Relaxed structures from a DFT study of Y on Si's site in a stack of amorphous SiO2 between Ru(0001) electrodes with 1.1 more O per nm²

They can include metastable forms and reference structures, such as a clean host or a free molecule. Learned potentials proposed many of the starting structures, and made any amorphous part.

A periodic cell (O74Ru75Si35Y), relaxed in r2SCAN:
185
Lattice="9.7515 0 0 0.3751 9.7442 0 0.5397 -0.2174 29.5115" pbc="T T T"
Ru 9.117 7.735 -0.001
Ru 1.974 8.405 0.04
Ru 7.237 9.646 0.009
Ru 1.217 0.168 2.041
Ru 3.841 0.799 1.998
Ru 6.473 1.455 1.989
Ru 9.106 2.09 2.024
Ru 1.979 2.752 1.982
Ru 4.594 3.394 1.991
Ru 7.221 4.05 2.005
Ru 9.854 4.69 2.028
Ru 2.733 5.338 2.042
Ru 5.352 5.993 2.011
Ru 7.974 6.651 2.031
Ru 6.114 8.593 2.039
Ru 8.738 9.242 2.039
Ru 0.811 7.273 2.065
Ru 3.495 7.929 2.055
Ru 4.989 1.88 4.137
Ru 9.481 0.601 4.176
Ru 2.37 1.251 4.164
Ru 7.609 2.526 4.156
Ru 0.499 3.173 4.153
Ru 3.118 3.827 4.172
Ru 5.734 4.482 4.151
Ru 8.365 5.128 4.158
Ru 1.239 5.78 4.169
Ru 3.87 6.426 4.179
Ru 6.475 7.08 4.168
Ru 9.12 7.736 4.193
Ru 1.989 8.382 4.169
Ru 4.611 9.039 4.16
Ru 7.235 9.695 4.184
Ru 7.218 4.038 6.231
Ru 1.236 0.15 6.315
Ru 3.865 0.8 6.323
Ru 6.496 1.465 6.346
Ru 9.1 2.108 6.335
Ru 1.997 2.752 6.306
Ru 4.624 3.402 6.337
Ru 9.885 4.707 6.296
Ru 2.741 5.347 6.327
Ru 5.35 5.972 6.322
Ru 7.999 6.634 6.292
Ru 0.89 7.297 6.299
Ru 3.488 7.956 6.316
Ru 6.1 8.624 6.289
Ru 8.738 9.264 6.301
Ru 8.392 5.104 8.314
Ru 6.524 7.166 8.336
Ru 9.488 0.647 8.359
Ru 2.369 1.246 8.371
Ru 4.946 1.856 8.362
Ru 7.637 2.547 8.439
Ru 0.545 3.177 8.354
Ru 3.133 3.842 8.378
Ru 5.721 4.513 8.443
Ru 1.231 5.796 8.369
Ru 3.874 6.405 8.367
Ru 9.078 7.732 8.356
Ru 2.003 8.396 8.365
Ru 4.555 9.042 8.37
Ru 7.283 9.64 8.417
O 7.294 4.171 9.758
O 7.65 8.063 9.846
Y 8.04 6.181 11.007
O 9.93 6.758 11.744
O 6.378 6.465 12.157
O 5.307 8.837 12.7
O 2.509 0.406 13.085
Si 5.424 7.245 13.134
O 3.957 6.544 13.162
Si 0.696 6.681 13.237
O 1.674 5.377 13.418
Si 4.07 0.129 13.584
O 1.461 7.987 13.828
O 4.86 1.507 13.922
Si 3.167 5.449 14.041
O 4.03 4.068 14.06
O 9.102 6.572 14.177
Si 2.318 9.217 14.35
O 5.995 7.183 14.647
O 7.859 4.228 14.736
O 0.388 2.59 14.794
Si 4.347 2.719 14.898
O 3.874 8.984 14.873
Si 8.529 5.655 15.348
O 1.165 0.278 15.519
O 2.963 2.21 15.523
Si 8.996 3.404 15.579
O 2.908 5.929 15.566
Si 1.444 1.85 15.8
O 5.389 2.949 16.119
O 9.682 4.809 16.139
Si 6.188 7.158 16.229
O 7.611 6.412 16.42
O 8.495 2.471 16.831
O 6.308 8.653 16.822
O 5.028 6.331 17.015
Si 3.396 6.436 16.99
O 1.203 2.371 17.326
O 3.021 7.986 17.304
Si 5.617 2.694 17.708
O 6.276 1.239 17.988
Si 9.541 2.611 18.101
O 2.642 5.612 18.177
Si 6.206 9.459 18.212
O 4.175 2.83 18.442
O 6.578 3.792 18.381
O 4.684 9.534 18.735
O 9.187 4.059 18.756
Si 3.372 8.621 18.753
O 2.151 9.56 19.159
O 9.589 1.558 19.331
Si 7.703 4.458 19.305
O 7.371 6.033 19.299
O 7.08 8.7 19.335
Si 2.823 5.964 19.764
O 3.657 7.371 19.778
Si 1.209 1.03 20.045
Si 3.665 3.07 19.95
Si 7.562 7.398 20.135
O 2.272 2.26 20.181
O 3.506 4.634 20.349
O 9.133 7.564 20.419
O 1.562 6.265 20.71
O 7.697 3.883 20.826
O 4.852 2.615 20.973
O 0.841 0.375 21.46
Si 10.04 6.808 21.517
O 6.792 7.206 21.555
Si 8.457 4.147 22.216
O 9.326 5.51 22.171
O 3.617 1.019 22.478
Si 4.691 2.232 22.519
O 9.38 2.889 22.691
O 10.247 7.894 22.702
Si 1.288 9.305 22.841
Si 6.705 7.856 23.026
O 7.762 9.117 23.075
O 6.016 1.618 23.195
O 5.229 8.473 23.223
O 7.307 4.307 23.334
O 2.711 8.711 23.306
O 4.174 3.483 23.421
Si 4.061 9.522 23.506
Si 6.967 0.621 24.029
O 0.576 0.71 23.953
Si 9.519 2.107 24.116
O 6.945 6.748 24.188
O 8.082 1.591 24.648
Si 7.047 5.195 24.649
O 3.806 0.515 24.945
Si 4.197 4.127 24.904
O 3.236 5.407 25.043
O 10.111 3.14 25.222
O 6.66 9.556 25.24
O 5.684 4.617 25.312
O 8.229 4.983 25.724
O 3.621 2.995 25.951
Si 9.637 4.353 26.224
O 0.938 5.593 26.203
Si 3.825 1.44 26.253
Si 2.485 6.061 26.328
O 2.726 7.686 26.267
Si 5.974 -0.187 26.806
O 5.283 1.317 27.043
O 2.733 0.625 27.176
O 5.058 8.577 27.208
Si 3.343 8.675 27.43
O 7.705 9.225 27.544
O 9.483 3.748 27.731
O 3.078 5.483 27.742
Ru 5.491 1.689 29.427
Ru 10.02 0.319 29.501
Ru 2.842 1.015 29.457
Ru 8.129 2.34 29.48
Ru 0.967 2.982 29.455
Ru 3.65 3.64 29.467
Ru 6.273 4.269 29.486
Ru 8.9 4.885 29.465
Ru 1.81 5.575 29.498
Ru 4.346 6.16 29.46
Ru 7.03 6.833 29.505
Ru 5.148 8.742 29.503

A periodic cell (O74Ru75Si35Y), relaxed in r2SCAN:
185
Lattice="9.7515 0 0 0.3751 9.7442 0 0.5397 -0.2174 29.5115" pbc="T T T"
Ru 9.42 0.53 0.018
Ru 7.531 2.542 0
Ru 5.678 4.476 0.002
Ru 1.214 5.786 0.009
Ru 6.428 7.039 0.018
Ru 9.065 7.728 0.029
Ru 4.558 8.951 0.016
Ru 7.184 9.641 0.036
Ru 1.913 8.4 0.057
Ru 3.781 0.787 2.021
Ru 6.412 1.451 2.019
Ru 1.919 2.744 2.006
Ru 4.531 3.384 2.021
Ru 7.165 4.043 2.03
Ru 5.293 5.991 2.035
Ru 7.91 6.639 2.043
Ru 1.158 0.158 2.068
Ru 9.048 2.08 2.057
Ru 9.793 4.681 2.055
Ru 2.674 5.329 2.071
Ru 0.758 7.269 2.092
Ru 3.435 7.921 2.08
Ru 6.052 8.582 2.067
Ru 8.686 9.235 2.07
Ru 9.413 0.581 4.215
Ru 2.309 1.242 4.19
Ru 4.92 1.869 4.163
Ru 7.548 2.526 4.186
Ru 0.43 3.167 4.188
Ru 3.048 3.819 4.199
Ru 5.674 4.469 4.172
Ru 8.298 5.13 4.189
Ru 1.181 5.765 4.191
Ru 3.81 6.414 4.208
Ru 6.423 7.069 4.191
Ru 9.049 7.725 4.21
Ru 1.924 8.367 4.208
Ru 4.548 9.022 4.198
Ru 7.172 9.688 4.191
Ru 1.179 0.142 6.34
Ru 3.788 0.795 6.339
Ru 9.039 2.096 6.345
Ru 1.928 2.738 6.335
Ru 4.55 3.393 6.34
Ru 7.168 4.029 6.289
Ru 2.68 5.336 6.344
Ru 7.933 6.645 6.29
Ru 3.427 7.942 6.334
Ru 6.045 8.585 6.337
Ru 6.43 1.458 6.357
Ru 9.794 4.688 6.352
Ru 5.304 5.978 6.382
Ru 0.793 7.301 6.355
Ru 8.681 9.22 6.363
Ru 6.786 -0.007 8.383
Ru 9.401 0.583 8.394
Ru 2.294 1.233 8.392
Ru 4.868 1.833 8.379
Ru 0.482 3.194 8.382
Ru 3.054 3.856 8.401
Ru 5.625 4.452 8.447
Ru 8.317 5.098 8.392
Ru 1.195 5.738 8.39
Ru 3.832 6.408 8.399
Ru 6.32 7.135 8.441
Ru 1.908 8.403 8.398
Ru 4.589 9.01 8.4
Ru 7.581 2.487 8.463
Ru 9.156 7.818 8.457
O 7.916 6.737 9.629
O 7.167 4.001 9.798
Y 8.075 5.41 11.389
O 9.875 6.445 11.773
O 6.565 6.479 12.213
O 5.482 8.867 12.672
O 2.681 0.484 12.921
O 4.122 6.562 13.14
Si 5.579 7.286 13.137
Si 0.806 6.671 13.18
O 1.822 5.407 13.42
Si 4.203 0.17 13.504
O 1.598 8.06 13.467
O 4.982 1.539 13.905
Si 3.312 5.498 14.037
O 4.157 4.106 14.083
Si 2.406 9.265 14.12
O 9.353 6.738 14.305
O 8.042 4.383 14.609
O 0.457 2.66 14.702
O 6.11 7.248 14.665
O 3.921 9.011 14.742
Si 4.428 2.728 14.888
O 1.194 0.296 15.273
O 3.019 2.208 15.447
Si 8.698 5.766 15.376
Si 9.089 3.478 15.513
O 3.025 6.023 15.543
Si 1.49 1.841 15.676
O 5.449 2.937 16.127
O 9.782 4.835 16.159
Si 6.291 7.195 16.246
O 7.726 6.464 16.436
O 8.53 2.527 16.725
O 6.366 8.687 16.847
O 5.135 6.342 17.013
Si 3.505 6.492 16.984
O 1.221 2.294 17.219
O 3.165 8.047 17.301
Si 5.674 2.698 17.719
O 6.362 1.258 18.014
Si 9.576 2.586 18.017
O 2.717 5.667 18.149
Si 6.278 9.482 18.247
O 4.224 2.82 18.437
O 6.628 3.808 18.374
O 9.24 4.024 18.705
Si 3.463 8.646 18.778
O 4.765 9.576 18.792
O 9.629 1.526 19.244
O 2.214 9.548 19.178
Si 7.774 4.447 19.293
O 7.444 6.025 19.3
O 7.152 8.698 19.346
Si 2.886 5.984 19.749
O 3.744 7.378 19.779
Si 3.695 3.065 19.941
Si 1.23 1.029 20.021
O 2.288 2.268 20.144
Si 7.622 7.389 20.142
O 3.541 4.634 20.317
O 9.195 7.556 20.402
O 1.63 6.293 20.701
O 7.78 3.863 20.805
O 4.87 2.616 20.976
O 0.831 0.4 21.441
Si 10.095 6.807 21.51
O 6.848 7.206 21.558
Si 8.501 4.148 22.214
O 9.39 5.499 22.152
O 3.63 1.024 22.47
Si 4.699 2.238 22.527
O 9.405 2.891 22.716
O 10.262 7.904 22.69
Si 1.298 9.319 22.822
Si 6.724 7.86 23.029
O 7.772 9.126 23.092
O 6.017 1.627 23.218
O 5.244 8.477 23.2
O 7.323 4.333 23.297
O 2.725 8.716 23.262
O 4.165 3.493 23.411
Si 4.072 9.522 23.495
O 0.588 0.705 23.948
Si 6.966 0.623 24.053
Si 9.532 2.1 24.137
O 6.947 6.749 24.189
Si 7.053 5.19 24.633
O 8.091 1.588 24.661
O 3.796 0.501 24.94
Si 4.193 4.123 24.905
O 3.243 5.406 25.066
O 10.123 3.121 25.252
O 5.691 4.6 25.287
O 6.652 9.554 25.256
O 8.232 4.964 25.704
O 3.614 2.982 25.937
Si 9.632 4.344 26.239
O 0.93 5.584 26.201
Si 3.804 1.427 26.253
Si 2.474 6.054 26.347
O 2.702 7.679 26.284
Si 5.945 -0.197 26.823
O 5.255 1.307 27.051
O 2.702 0.621 27.169
O 5.025 8.571 27.219
Si 3.309 8.675 27.45
O 7.67 9.21 27.569
O 9.458 3.76 27.747
O 3.049 5.474 27.767
Ru 2.785 1.015 29.475
Ru 5.433 1.679 29.456
Ru 0.913 2.979 29.482
Ru 3.587 3.628 29.495
Ru 8.84 4.877 29.486
Ru 4.293 6.153 29.487

A periodic cell (O74Ru75Si35Y), relaxed in r2SCAN:
185
Lattice="9.7515 0 0 0.3751 9.7442 0 0.5397 -0.2174 29.5115" pbc="T T T"
Ru 9.421 0.588 0.02
Ru 7.535 2.601 0.004
Ru 5.676 4.537 0.005
Ru 1.209 5.843 0.008
Ru 6.43 7.102 0.024
Ru 9.057 7.783 0.028
Ru 4.552 9.012 0.021
Ru 7.181 9.697 0.044
Ru 1.913 8.451 0.061
Ru 3.784 0.853 2.024
Ru 6.407 1.509 2.023
Ru 1.915 2.803 2.006
Ru 4.532 3.438 2.015
Ru 7.161 4.101 2.047
Ru 9.79 4.74 2.05
Ru 5.293 6.043 2.039
Ru 1.159 0.217 2.069
Ru 9.045 2.145 2.052
Ru 2.672 5.389 2.07
Ru 7.906 6.697 2.056
Ru 0.75 7.326 2.091
Ru 3.431 7.984 2.082
Ru 6.053 8.644 2.072
Ru 8.678 9.295 2.068
Ru 6.794 0.001 4.214
Ru 9.421 0.66 4.199
Ru 2.304 1.307 4.189
Ru 4.93 1.934 4.187
Ru 7.544 2.573 4.209
Ru 0.427 3.232 4.208
Ru 3.044 3.877 4.192
Ru 5.658 4.534 4.186
Ru 8.304 5.186 4.197
Ru 1.178 5.831 4.184
Ru 3.805 6.485 4.196
Ru 6.41 7.128 4.203
Ru 9.057 7.793 4.212
Ru 1.92 8.436 4.195
Ru 4.547 9.098 4.191
Ru 1.166 0.214 6.345
Ru 1.922 2.805 6.345
Ru 7.128 4.099 6.304
Ru 9.83 4.768 6.315
Ru 2.667 5.403 6.349
Ru 5.286 6.038 6.329
Ru 7.911 6.723 6.299
Ru 0.817 7.344 6.319
Ru 3.424 8.016 6.337
Ru 6.031 8.656 6.341
Ru 8.678 9.329 6.334
Ru 3.797 0.861 6.364
Ru 6.41 1.503 6.381
Ru 9.05 2.164 6.362
Ru 4.542 3.447 6.353
Ru 8.295 5.109 8.309
Ru 9.45 0.638 8.391
Ru 2.312 1.298 8.4
Ru 4.907 1.968 8.409
Ru 7.574 2.681 8.447
Ru 3.043 3.901 8.403
Ru 5.6 4.535 8.396
Ru 1.227 5.877 8.397
Ru 3.803 6.492 8.385
Ru 6.482 7.171 8.41
Ru 9.025 7.827 8.376
Ru 1.915 8.465 8.396
Ru 4.489 9.089 8.404
Ru 7.189 9.658 8.439
Ru 0.364 3.312 8.466
O 8.642 3.957 9.919
O 7.652 8.037 9.891
Y 8.257 6.142 11.043
O 10.15 6.81 11.709
O 6.516 6.372 12.121
O 5.399 8.749 12.677
O 2.592 0.281 13.107
O 4.073 6.46 13.121
Si 5.545 7.152 13.086
Si 0.833 6.623 13.222
O 1.789 5.302 13.386
Si 4.164 0.027 13.581
O 4.943 1.412 13.913
O 4.151 3.979 13.995
Si 3.289 5.359 14
O 9.163 6.432 14.041
O 1.552 7.878 13.961
Si 2.428 9.126 14.409
O 6.103 7.106 14.605
O 7.914 4.137 14.704
O 0.446 2.486 14.768
Si 4.435 2.644 14.865
O 3.998 8.901 14.896
Si 8.601 5.571 15.27
O 3.033 2.181 15.483
Si 9.064 3.326 15.54
O 3.048 5.811 15.535
O 1.285 0.217 15.562
Si 1.525 1.801 15.789
O 5.458 2.884 16.1
O 9.769 4.739 16.056
Si 6.3 7.113 16.188
O 7.72 6.349 16.36
O 8.567 2.423 16.814
O 6.459 8.61 16.769
O 5.125 6.33 16.998
Si 3.489 6.366 16.955
O 1.28 2.356 17.302
O 3.032 7.9 17.254
Si 5.687 2.645 17.691
O 6.346 1.192 17.975
Si 9.615 2.588 18.076
O 2.747 5.533 18.143
Si 6.27 9.407 18.157
O 6.65 3.749 18.348
O 4.252 2.792 18.436
O 4.723 9.476 18.594
O 9.252 4.039 18.719
Si 3.411 8.569 18.682
O 2.21 9.526 19.112
O 9.66 1.534 19.305
Si 7.766 4.42 19.28
O 7.408 5.991 19.291
O 7.084 8.651 19.326
Si 2.884 5.922 19.727
O 3.71 7.337 19.726
Si 3.731 3.036 19.939
Si 1.276 0.991 20.012
Si 7.593 7.36 20.122
O 2.342 2.218 20.155
O 3.559 4.6 20.343
O 9.168 7.534 20.381
O 1.604 6.239 20.646
O 7.766 3.832 20.795
O 4.904 2.584 20.979
O 0.903 0.339 21.426
Si 10.087 6.776 21.469
O 6.838 7.186 21.553
O 9.379 5.477 22.129
Si 8.499 4.121 22.195
O 3.638 1.009 22.486
Si 4.715 2.218 22.527
O 9.411 2.87 22.706
O 10.289 7.863 22.655
Si 1.323 9.276 22.812
Si 6.733 7.839 23.022
O 7.786 9.1 23.095
O 6.028 1.604 23.227
O 5.259 8.464 23.212
O 7.328 4.306 23.288
O 2.741 8.686 23.298
O 4.185 3.481 23.407
Si 4.084 9.505 23.507
O 0.589 0.675 23.924
Si 6.981 0.6 24.053
Si 9.543 2.075 24.123
O 6.959 6.727 24.182
Si 7.07 5.168 24.621
O 8.106 1.566 24.661
Si 4.214 4.117 24.896
O 3.81 0.488 24.953
O 3.277 5.411 25.069
O 10.136 3.092 25.247
O 5.714 4.579 25.289
O 6.667 9.54 25.264
O 8.257 4.949 25.686
O 3.619 2.985 25.93
Si 3.813 1.432 26.25
Si 9.651 4.323 26.226
O 0.957 5.558 26.194
Si 2.494 6.046 26.346
O 2.715 7.674 26.295
Si 5.954 -0.186 26.826
O 5.266 1.32 27.049
O 2.709 0.635 27.174
O 5.032 8.589 27.235
Si 3.314 8.687 27.448
O 7.677 9.23 27.583
O 9.462 3.764 27.746
O 3.059 5.474 27.778
Ru 2.791 1.061 29.478
Ru 5.431 1.733 29.456
Ru 0.9 3.028 29.486
Ru 3.592 3.694 29.488
Ru 8.843 4.935 29.48
Ru 4.29 6.21 29.492

A periodic cell (O74Ru75Si35Y), relaxed in r2SCAN:
185
Lattice="9.7515 0 0 0.3751 9.7442 0 0.5397 -0.2174 29.5115" pbc="T T T"
Ru 2.224 1.199 -0.001
Ru 7.507 2.509 0.034
Ru 0.351 3.16 0.004
Ru 3.031 3.818 0.019
Ru 5.652 4.442 0.035
Ru 8.285 5.063 -0.002
Ru 1.191 5.756 0.043
Ru 3.733 6.337 0.006
Ru 6.407 7.001 0.05
Ru 4.539 8.919 0.042
Ru 9.405 0.498 0.053
Ru 9.039 7.693 0.063
Ru 1.895 8.373 0.077
Ru 7.158 9.609 0.07
Ru 1.892 2.709 2.042
Ru 1.139 0.124 2.099
Ru 3.758 0.753 2.058
Ru 6.388 1.413 2.054
Ru 9.032 2.051 2.088
Ru 4.51 3.353 2.056
Ru 7.141 4.014 2.059
Ru 9.769 4.652 2.088
Ru 2.647 5.296 2.107
Ru 5.268 5.947 2.067
Ru 7.892 6.603 2.091
Ru 0.736 7.228 2.12
Ru 3.414 7.886 2.105
Ru 6.029 8.55 2.095
Ru 8.656 9.199 2.091
Ru 9.392 0.549 4.235
Ru 2.278 1.204 4.232
Ru 4.899 1.832 4.207
Ru 7.522 2.494 4.197
Ru 0.408 3.126 4.233
Ru 3.025 3.782 4.239
Ru 5.651 4.435 4.218
Ru 8.274 5.091 4.234
Ru 3.78 6.381 4.239
Ru 6.39 7.037 4.207
Ru 9.024 7.689 4.245
Ru 1.905 8.331 4.22
Ru 4.528 8.99 4.221
Ru 7.152 9.642 4.234
Ru 1.148 5.736 4.251
Ru 7.129 3.986 6.303
Ru 8.651 9.197 6.318
Ru 1.138 0.11 6.397
Ru 3.771 0.751 6.367
Ru 6.408 1.394 6.399
Ru 9.025 2.041 6.413
Ru 1.906 2.7 6.374
Ru 4.525 3.366 6.392
Ru 9.778 4.654 6.373
Ru 2.651 5.299 6.391
Ru 5.272 5.927 6.389
Ru 7.909 6.614 6.408
Ru 0.759 7.26 6.387
Ru 3.405 7.902 6.367
Ru 6.029 8.572 6.385
Ru 2.261 1.186 8.437
Ru 4.878 1.788 8.415
Ru 0.459 3.097 8.429
Ru 3.027 3.814 8.438
Ru 8.292 5.117 8.424
Ru 1.139 5.762 8.448
Ru 3.781 6.359 8.428
Ru 6.335 7.043 8.417
Ru 1.954 8.323 8.415
Ru 4.551 8.99 8.432
Ru 6.685 -0.063 8.489
Ru 9.472 0.627 8.493
Ru 7.517 2.534 8.451
Ru 5.633 4.449 8.502
Ru 9.05 7.595 8.507
O 8.66 9.206 9.588
O 7.207 4.043 9.848
Y 8.152 5.574 11.255
O 9.931 6.603 11.696
O 6.606 6.683 11.974
O 5.488 8.978 12.597
O 2.688 0.564 12.921
Si 5.637 7.389 13.008
O 4.205 6.618 13.061
Si 0.856 6.744 13.12
O 1.886 5.48 13.298
Si 4.223 0.254 13.47
O 1.637 8.121 13.474
O 5.003 1.617 13.877
O 4.205 4.182 14.046
Si 3.363 5.572 13.954
Si 2.444 9.328 14.12
O 9.389 6.734 14.228
O 6.227 7.311 14.52
O 8.044 4.415 14.609
O 0.467 2.7 14.692
O 3.974 9.068 14.707
Si 4.453 2.805 14.86
O 1.246 0.35 15.286
Si 8.726 5.804 15.332
O 3.035 2.301 15.413
O 3.023 6.105 15.448
Si 9.098 3.516 15.506
Si 1.518 1.905 15.665
O 5.463 2.994 16.111
O 9.799 4.878 16.139
Si 6.33 7.27 16.118
O 7.762 6.55 16.367
O 8.553 2.56 16.719
O 6.375 8.756 16.739
O 5.163 6.411 16.858
Si 3.532 6.541 16.893
O 1.252 2.352 17.21
O 3.166 8.082 17.248
Si 5.691 2.724 17.698
O 6.384 1.283 17.97
Si 9.602 2.619 18.007
O 2.79 5.683 18.065
Si 6.291 9.505 18.167
O 4.249 2.827 18.431
O 6.645 3.829 18.358
O 9.26 4.053 18.7
Si 3.478 8.672 18.725
O 4.78 9.599 18.718
O 9.652 1.547 19.223
O 2.235 9.569 19.152
Si 7.788 4.459 19.286
O 7.45 6.032 19.298
O 7.15 8.691 19.255
Si 2.907 6.005 19.671
O 3.769 7.397 19.716
Si 3.71 3.085 19.929
Si 1.251 1.045 20.002
O 2.305 2.285 20.13
Si 7.62 7.416 20.105
O 3.543 4.66 20.271
O 9.191 7.599 20.362
O 1.626 6.328 20.589
O 7.79 3.853 20.79
O 4.867 2.646 20.988
O 0.856 0.416 21.422
Si 10.108 6.827 21.439
O 6.846 7.265 21.527
O 9.412 5.51 22.078
Si 8.523 4.162 22.19
O 3.628 1.036 22.477
Si 4.691 2.255 22.535
O 10.285 7.907 22.635
O 9.427 2.914 22.714
Si 1.307 9.327 22.8
Si 6.731 7.884 23.015
O 7.777 9.149 23.099
O 6.006 1.642 23.236
O 5.251 8.495 23.206
O 7.347 4.358 23.273
O 2.727 8.728 23.268
O 4.148 3.504 23.421
Si 4.074 9.534 23.503
O 0.574 0.708 23.927
Si 6.965 0.641 24.065
Si 9.537 2.112 24.132
O 6.961 6.761 24.163
Si 7.065 5.202 24.616
O 8.091 1.613 24.657
Si 4.198 4.126 24.917
O 3.798 0.505 24.953
O 3.247 5.405 25.1
O 6.291 -0.174 25.277
O 10.128 3.12 25.259
O 5.703 4.609 25.265
O 8.236 4.968 25.693
O 3.635 2.98 25.954
Si 9.627 4.34 26.249
O 0.925 5.581 26.218
Si 3.806 1.423 26.273
O 2.699 7.669 26.318
Si 2.468 6.044 26.378
Si 6.32 9.541 26.842
O 5.251 1.297 27.081
O 2.702 0.612 27.186
O 5.026 8.562 27.233
Si 3.312 8.669 27.476
O 7.663 9.203 27.6
O 9.445 3.757 27.757
O 3.028 5.454 27.8
Ru 5.417 1.646 29.494

A periodic cell (O74Ru75Si36), relaxed in r2SCAN:
185
Lattice="9.7515 0 0 0.3751 9.7442 0 0.5397 -0.2174 29.5115" pbc="T T T"
Ru 9.391 0.615 0.13
Ru 2.222 1.304 0.062
Ru 4.865 1.983 0.054
Ru 7.497 2.629 0.104
Ru 0.336 3.273 0.074
Ru 3.016 3.939 0.086
Ru 5.647 4.562 0.12
Ru 8.275 5.175 0.072
Ru 1.178 5.865 0.118
Ru 3.723 6.455 0.095
Ru 6.401 7.124 0.135
Ru 9.033 7.811 0.138
Ru 4.528 9.038 0.123
Ru 7.149 9.723 0.143
Ru 1.89 8.479 0.158
Ru 3.747 0.875 2.129
Ru 6.381 1.534 2.129
Ru 1.887 2.826 2.105
Ru 4.5 3.471 2.129
Ru 7.135 4.13 2.143
Ru 1.129 0.245 2.171
Ru 9.016 2.171 2.167
Ru 9.758 4.77 2.163
Ru 2.638 5.417 2.193
Ru 5.261 6.074 2.158
Ru 7.882 6.719 2.168
Ru 0.725 7.353 2.205
Ru 3.402 8.008 2.188
Ru 6.023 8.671 2.178
Ru 8.645 9.322 2.181
Ru 6.761 0.032 4.319
Ru 9.387 0.681 4.318
Ru 2.27 1.333 4.297
Ru 4.889 1.964 4.272
Ru 7.51 2.618 4.303
Ru 0.4 3.268 4.302
Ru 3.018 3.909 4.314
Ru 5.641 4.565 4.305
Ru 8.267 5.216 4.324
Ru 1.134 5.851 4.319
Ru 3.774 6.505 4.328
Ru 6.388 7.165 4.314
Ru 9.013 7.811 4.34
Ru 1.893 8.466 4.309
Ru 4.521 9.115 4.303
Ru 1.145 0.235 6.446
Ru 1.888 2.836 6.45
Ru 7.131 4.132 6.397
Ru 0.789 7.377 6.446
Ru 8.641 9.35 6.442
Ru 3.757 0.884 6.457
Ru 6.391 1.545 6.497
Ru 9.002 2.205 6.479
Ru 4.52 3.488 6.479
Ru 9.737 4.792 6.485
Ru 2.634 5.432 6.476
Ru 5.268 6.065 6.504
Ru 7.901 6.691 6.495
Ru 3.389 8.046 6.457
Ru 6.006 8.697 6.452
Ru 6.803 0.044 8.537
Ru 9.399 0.752 8.498
Ru 2.252 1.338 8.513
Ru 4.828 1.933 8.498
Ru 0.437 3.268 8.511
Ru 3.017 3.929 8.518
Ru 1.142 5.886 8.526
Ru 3.77 6.508 8.52
Ru 6.393 7.238 8.522
Ru 9.008 7.863 8.483
Ru 1.905 8.479 8.507
Ru 4.473 9.117 8.514
Ru 7.534 2.542 8.579
Ru 5.529 4.577 8.589
Ru 8.281 5.311 8.763
O 7.041 4.032 9.746
O 7.854 8.195 10.196
Si 8.167 6.686 10.841
O 9.591 6.674 11.695
O 6.922 6.501 11.923
O 5.577 8.75 12.5
O 2.765 0.391 12.763
O 4.396 6.329 12.857
Si 5.801 7.158 12.885
O 1.898 5.48 12.997
Si 0.757 6.661 13.026
O 1.561 8.052 13.239
Si 4.274 0.03 13.355
Si 3.366 5.42 13.733
O 5.016 1.401 13.825
O 4.076 3.96 13.906
Si 2.444 9.181 13.941
O 9.472 6.588 14.271
O 6.322 7.107 14.412
O 3.953 8.819 14.534
O 0.467 2.556 14.643
O 8.02 4.277 14.646
Si 4.429 2.621 14.763
O 1.251 0.186 15.121
O 3.02 6.002 15.217
Si 8.744 5.64 15.327
O 3.041 2.081 15.356
Si 9.096 3.361 15.472
Si 1.511 1.722 15.584
O 5.431 2.881 16.019
Si 6.347 7.106 16.018
O 9.824 4.707 16.122
O 7.776 6.414 16.349
O 6.351 8.61 16.601
O 8.552 2.386 16.671
O 5.129 6.268 16.695
Si 3.496 6.407 16.696
O 1.244 2.129 17.143
O 3.113 7.939 17.087
Si 5.694 2.589 17.605
O 6.366 1.129 17.848
O 2.761 5.533 17.869
Si 9.602 2.438 17.951
Si 6.251 9.355 18.031
O 6.659 3.671 18.302
O 4.27 2.682 18.373
O 4.726 9.467 18.542
Si 3.444 8.512 18.572
O 9.265 3.872 18.657
O 7.061 8.509 19.134
O 2.204 9.371 19.086
O 9.643 1.368 19.168
Si 7.798 4.289 19.253
O 7.459 5.865 19.314
Si 2.858 5.865 19.48
O 3.775 7.221 19.527
Si 1.253 0.872 19.928
Si 3.692 2.946 19.852
O 2.315 2.102 20.028
O 3.443 4.521 20.128
Si 7.574 7.297 20.05
O 9.136 7.555 20.304
O 1.577 6.265 20.378
O 7.811 3.683 20.763
O 4.819 2.578 20.973
Si 10.107 6.752 21.311
O 0.887 0.308 21.381
O 6.809 7.223 21.488
O 9.43 5.421 21.945
Si 8.553 4.074 22.142
O 3.571 1.024 22.529
Si 4.659 2.224 22.534
O 10.331 7.795 22.535
O 9.475 2.868 22.728
Si 1.306 9.235 22.767
Si 6.712 7.836 22.981
O 7.762 9.096 23.101
O 5.964 1.584 23.238
O 7.387 4.317 23.228
O 5.245 8.479 23.198
O 2.72 8.67 23.299
O 4.16 3.508 23.404
Si 4.056 9.5 23.528
O 0.526 0.614 23.888
Si 6.941 0.589 24.065
Si 9.534 2.041 24.134
O 6.947 6.704 24.122
O 8.069 1.576 24.629
Si 7.105 5.149 24.578
Si 4.236 4.106 24.913
O 3.789 0.444 24.991
O 5.763 4.526 25.245
O 3.342 5.418 25.168
O 10.113 3.021 25.305
O 6.674 9.531 25.311
O 8.295 4.947 25.646
O 3.622 2.961 25.92
O 0.996 5.488 26.238
Si 3.798 1.412 26.277
Si 9.648 4.287 26.267
Si 2.515 6.016 26.437
O 2.708 7.649 26.403
Si 5.945 -0.175 26.877
O 5.246 1.323 27.077
O 2.699 0.631 27.222
O 5.029 8.596 27.315
Si 3.31 8.691 27.534
O 7.651 9.271 27.675
O 9.417 3.788 27.805
O 3.054 5.461 27.889
